Relaxed structures from a DFT study of gaseous BMe2(StBu); name: (tert-butanethiolato)dimethylborane

They can include metastable forms and fragments. An ion may have rearranged or come apart. Learned potentials proposed many of the starting structures.

The neutral form of BMe2(StBu) (1 B, 6 C, 15 H and 1 S atoms, singlet), relaxed in ωB97X-D3(BJ):
23
pbc="F F F"
B -1.228 0.105 1.25
C -1.975 -0.337 2.571
H -1.62 -1.28 3.012
H -3.06 -0.423 2.388
H -1.859 0.458 3.33
C -1.787 1.341 0.444
H -2.225 2.084 1.13
H -2.622 0.977 -0.183
H -1.084 1.855 -0.223
C 0.085 -0.393 -1.876
C 1.035 -0.406 -0.676
C 1.704 0.954 -0.464
C 2.113 -1.477 -0.891
S 0.162 -0.943 0.85
H 0.65 -0.163 -2.795
H -0.394 -1.375 -2.005
H -0.705 0.362 -1.768
H 0.97 1.75 -0.278
H 2.284 1.229 -1.361
H 2.392 0.919 0.394
H 2.706 -1.235 -1.788
H 1.662 -2.472 -1.032
H 2.797 -1.53 -0.03

The cation of BMe2(StBu) (1 B, 6 C, 15 H and 1 S atoms, charge +1, doublet), relaxed in ωB97X-D3(BJ):
23
pbc="F F F"
B -0.954 0.474 1.332
C -2.012 -0.586 1.741
H -1.751 -1.639 1.569
H -2.99 -0.362 1.288
H -2.146 -0.463 2.835
C -1.146 2.009 1.213
H -1.007 2.402 2.241
H -2.172 2.27 0.915
H -0.423 2.543 0.581
C -0.398 -0.563 -1.31
C 0.974 -0.439 -0.648
C 1.739 0.805 -1.135
C 1.813 -1.711 -0.811
S 0.818 -0.177 1.172
H -0.248 -0.703 -2.391
H -0.959 -1.432 -0.936
H -1.006 0.347 -1.184
H 1.155 1.728 -1.012
H 1.932 0.666 -2.211
H 2.71 0.917 -0.629
H 1.994 -1.864 -1.887
H 1.289 -2.598 -0.425
H 2.788 -1.624 -0.31

The anion of BMe2(StBu) (1 B, 6 C, 15 H and 1 S atoms, charge -1, doublet), relaxed in ωB97X-D3(BJ):
23
pbc="F F F"
B -1.712 -0.771 -0.201
C -2.152 -1.282 1.264
H -2.965 -2.034 1.215
H -2.5 -0.46 1.914
H -1.319 -1.786 1.809
C -1.264 -1.894 -1.266
H -2.015 -2.705 -1.352
H -0.316 -2.406 -0.972
H -1.1 -1.486 -2.279
C 1.101 2.499 0.159
C 0.734 1.032 -0.072
C 1.064 0.198 1.166
C 1.495 0.489 -1.285
S -1.108 0.978 -0.4
H 0.578 2.894 1.045
H 2.192 2.618 0.311
H 0.803 3.113 -0.707
H 0.782 -0.854 1.004
H 0.5 0.56 2.04
H 2.146 0.241 1.397
H 2.59 0.521 -1.118
H 1.204 -0.552 -1.489
H 1.261 1.083 -2.184

The neutral form of BMe(StBu) (1 B, 5 C, 12 H and 1 S atoms, doublet), relaxed in ωB97X-D3(BJ):
19
pbc="F F F"
B -0.327 1.462 -1.26
C -0.83 2.65 -2.132
H -0.864 2.352 -3.193
H -1.828 3.025 -1.847
H -0.117 3.49 -2.076
C 0.33 -1.645 -0.523
C 0.075 -0.668 0.625
C -0.63 -1.37 1.789
C 1.378 -0.02 1.092
S -1.102 0.646 0.068
H 0.804 -1.13 -1.372
H -0.611 -2.097 -0.873
H 1 -2.453 -0.185
H -1.583 -1.817 1.466
H -0.84 -0.666 2.61
H 0.012 -2.175 2.182
H 1.865 0.514 0.262
H 1.195 0.698 1.906
H 2.07 -0.796 1.462

The cation of BMe(StBu) (1 B, 5 C, 12 H and 1 S atoms, charge +1, singlet), relaxed in ωB97X-D3(BJ):
19
pbc="F F F"
B -0.504 1.326 -1.355
C -0.033 1.512 -2.766
H -0.567 2.384 -3.191
H 1.048 1.723 -2.807
H -0.267 0.634 -3.391
C 0.805 -0.812 -0.255
C -0.124 -0.298 0.839
C -1.199 -1.312 1.212
C 0.639 0.23 2.048
S -1.115 1.233 0.197
H 1.556 -0.06 -0.547
H 0.248 -1.159 -1.141
H 1.357 -1.681 0.137
H -1.77 -1.646 0.334
H -1.896 -0.911 1.963
H -0.696 -2.19 1.649
H 1.377 0.995 1.765
H -0.037 0.648 2.808
H 1.179 -0.617 2.501

The anion of BMe(StBu) (1 B, 5 C, 12 H and 1 S atoms, charge -1, singlet), relaxed in ωB97X-D3(BJ):
19
pbc="F F F"
B -0.026 1.37 -1.557
C -0.912 2.601 -2.115
H -0.707 2.838 -3.172
H -2.013 2.518 -1.985
H -0.586 3.49 -1.537
C 0.312 -1.738 -0.461
C 0.112 -0.647 0.592
C -0.656 -1.197 1.797
C 1.467 -0.09 1.028
S -0.917 0.712 -0.116
H 0.779 -1.292 -1.353
H -0.657 -2.171 -0.763
H 0.955 -2.548 -0.068
H -1.643 -1.581 1.49
H -0.821 -0.408 2.55
H -0.094 -2.022 2.274
H 1.957 0.379 0.159
H 1.339 0.681 1.806
H 2.111 -0.895 1.43
